Relaxed point defects in PrRh6Ge4 (P-6m2)

Each is one defect in a periodic cell, named by the atoms that it adds and removes. Nearby atoms may have rearranged, and its site needn't be the most stable one. Unless it was free, the lattice is the bulk crystal's, which may come from another functional.

One interstitial H atom (Ge8HPr2Rh12), relaxed in r2SCAN with the lattice free:
23
Lattice="-3.5795 -6.2777 0.0004 7.171 -0.007 0.0021 0.0023 -0.0017 7.7067" pbc="T T T"
Pr 3.55 -6.276 0.033
Rh 0.011 -5.907 0.035
Rh -1.461 -3.398 0.03
Rh 1.457 -3.41 0.029
Ge 3.587 -2.148 0.033
Ge -1.454 -5.077 1.939
Ge -0.016 -2.538 1.913
Rh 2.143 -1.289 1.919
Ge 1.448 -5.064 1.976
Rh 3.573 -3.792 2.032
Rh 4.988 -1.298 1.957
Rh -0.012 -5.833 3.885
Rh -1.454 -3.366 3.879
Rh 1.386 -3.318 3.884
Ge 3.516 -1.973 3.88
Pr -0.019 -0.162 3.882
H 4.08 -4.051 3.983
Rh 3.573 -3.803 5.727
Ge -1.444 -5.082 5.834
Ge 1.445 -5.07 5.795
Rh 2.147 -1.291 5.849
Rh 4.988 -1.301 5.811
Ge -0.014 -2.538 5.852
